Relaxed crystal structures

Bi4Ti3O12 (I4/mmm), relaxed in r2SCAN+rVV10:
{"group": "I4/mmm", "cell": {"a": 3.803, "c": 32.518}, "sites": [["Bi", "4e", 0, 0, 0.2888], ["Bi", "4e", 0, 0, 0.4331], ["Ti", "2a", 0, 0, 0], ["Ti", "4e", 0, 0, 0.1285], ["O", "4c", 0, 0.5, 0], ["O", "4d", 0, 0.5, 0.25], ["O", "4e", 0, 0, 0.06], ["O", "4e", 0, 0, 0.183], ["O", "8g", 0, 0.5, 0.116]]}

Ba3Ta4O12 (Im-3m), relaxed in r2SCAN+rVV10:
{"group": "Im-3m", "cell": {"a": 8.071}, "sites": [["Ba", "6b", 0, 0.5, 0.5], ["Ta", "8c", 0.25, 0.25, 0.25], ["O", "24h", 0, 0.2537, 0.2537]]}

K3U4O12 (Im-3m), relaxed in r2SCAN+rVV10:
{"group": "Im-3m", "cell": {"a": 8.504}, "sites": [["K", "6b", 0, 0.5, 0.5], ["U", "8c", 0.25, 0.25, 0.25], ["O", "24h", 0, 0.2553, 0.2553]]}

Tm4Zr3O12 (P-1), relaxed in r2SCAN+rVV10:
{"group": "P-1", "cell": {"a": 6.248, "b": 6.282, "c": 6.415, "alpha": 99.79, "beta": 98.88, "gamma": 99.49}, "sites": [["Tm", "2i", 0.3058, 0.1355, 0.6107], ["Tm", "2i", 0.3891, 0.6986, 0.8646], ["Zr", "1a", 0, 0, 0], ["Zr", "2i", 0.1498, 0.6053, 0.3251], ["O", "2i", 0.0332, 0.6765, 0.8939], ["O", "2i", 0.0791, 0.9206, 0.3115], ["O", "2i", 0.174, 0.4292, 0.5742], ["O", "2i", 0.3165, 0.0689, 0.9403], ["O", "2i", 0.4165, 0.5809, 0.1783], ["O", "2i", 0.4153, 0.814, 0.5672]]}

Sc4Zr3O12 (P-1), relaxed in r2SCAN+rVV10:
{"group": "P-1", "cell": {"a": 6.149, "b": 6.179, "c": 12.226, "alpha": 99.41, "beta": 99.42, "gamma": 99.75}, "sites": [["Sc", "2i", 0.1055, 0.3222, 0.3193], ["Sc", "2i", 0.1073, 0.3153, 0.821], ["Sc", "2i", 0.1783, 0.8587, 0.9454], ["Sc", "2i", 0.3625, 0.3952, 0.594], ["Zr", "2i", 0.1861, 0.8588, 0.4433], ["Zr", "2i", 0.3603, 0.388, 0.0947], ["Zr", "2i", 0.4937, 0.9958, 0.7513], ["O", "2i", 0.0742, 0.1766, 0.46], ["O", "2i", 0.0802, 0.4293, 0.1598], ["O", "2i", 0.0778, 0.417, 0.6591], ["O", "2i", 0.0831, 0.1805, 0.9619], ["O", "2i", 0.1753, 0.9007, 0.7783], ["O", "2i", 0.1802, 0.9069, 0.2804], ["O", "2i", 0.3217, 0.5821, 0.4638], ["O", "2i", 0.3226, 0.5815, 0.9638], ["O", "2i", 0.406, 0.0595, 0.0879], ["O", "2i", 0.4144, 0.0606, 0.5882], ["O", "2i", 0.4367, 0.3262, 0.2883], ["O", "2i", 0.4406, 0.3175, 0.7988]]}
